Relaxed structures: CF on CdPSe3

In the stack, the two sheets are strained by up to about 3% to share a cell.

The stack (C38Cd6F38P6Se18), relaxed in r2SCAN+rVV10:
106
Lattice="11.263 0 0 5.6315 9.754 0 0 0 23.9215" pbc="T T F"
Se 1.927 1.011 6.999
Se 5.544 1.077 6.999
Se 9.424 1.163 6.999
Se 7.559 4.263 6.999
Se 11.175 4.328 6.999
Se 3.792 4.415 6.999
Se 13.19 7.514 6.999
Se 5.544 7.579 6.999
Se 9.424 7.666 6.999
P 3.754 0 7.645
P 9.386 3.251 7.645
P 3.754 6.503 7.645
Cd 7.509 0 8.716
Cd 1.877 3.251 8.716
Cd 7.509 6.503 8.716
Cd 0 0 8.833
Cd 5.631 3.251 8.833
Cd 11.263 6.503 8.833
P 3.754 0 9.903
P 9.386 3.251 9.903
P 3.754 6.503 9.903
Se 3.716 2.088 10.549
Se 7.596 2.174 10.549
Se 11.213 2.24 10.549
Se 9.348 5.34 10.547
Se 13.227 5.425 10.548
Se 5.582 5.492 10.548
Se 14.98 8.591 10.549
Se 7.597 8.677 10.548
Se 11.213 8.742 10.547
F 10.091 -0.001 13.684
F 3.274 0.512 13.684
F 7.72 1.025 13.685
F 0.903 1.539 13.685
F 5.349 2.052 13.684
F 9.795 2.566 13.684
F 2.977 3.079 13.685
F 7.424 3.593 13.684
F 11.869 4.105 13.684
F 5.052 4.619 13.685
F 9.498 5.132 13.687
F 13.945 5.647 13.686
F 7.127 6.16 13.684
F 11.573 6.673 13.683
F 4.756 7.186 13.684
F 9.202 7.699 13.684
F 13.647 8.213 13.684
F 6.83 8.726 13.686
F 11.277 9.24 13.687
C 3.274 0.512 15.061
C 7.72 1.026 15.062
C 0.903 1.539 15.062
C 5.349 2.052 15.061
C 9.795 2.566 15.062
C 2.978 3.079 15.062
C 7.423 3.593 15.062
C 11.869 4.106 15.061
C 5.052 4.619 15.062
C 9.498 5.133 15.063
C 13.944 5.646 15.063
C 7.127 6.159 15.061
C 11.573 6.673 15.061
C 4.756 7.186 15.061
C 9.202 7.699 15.061
C 13.648 8.213 15.062
C 6.83 8.726 15.063
C 11.277 9.24 15.063
C 15.722 9.753 15.061
C 0.31 0.17 15.545
C 4.756 0.683 15.545
C 9.202 1.197 15.545
C 2.385 1.71 15.545
C 6.831 2.224 15.545
C 11.277 2.737 15.545
C 4.46 3.25 15.545
C 8.906 3.764 15.545
C 13.351 4.277 15.545
C 6.534 4.79 15.545
C 10.98 5.304 15.545
C 4.163 5.817 15.545
C 8.609 6.33 15.545
C 13.055 6.844 15.545
C 6.238 7.357 15.545
C 10.684 7.871 15.545
C 15.13 8.384 15.545
C 8.313 8.897 15.545
C 12.759 9.411 15.545
F 0.31 0.17 16.921
F 4.756 0.683 16.921
F 9.202 1.197 16.921
F 2.385 1.71 16.921
F 6.831 2.224 16.921
F 11.277 2.737 16.921
F 4.459 3.25 16.921
F 8.905 3.763 16.921
F 13.351 4.277 16.921
F 6.535 4.79 16.921
F 10.98 5.304 16.921
F 4.163 5.817 16.921
F 8.609 6.33 16.921
F 13.055 6.844 16.921
F 6.238 7.357 16.921
F 10.684 7.87 16.921
F 15.129 8.384 16.921
F 8.313 8.898 16.921
F 12.759 9.411 16.921
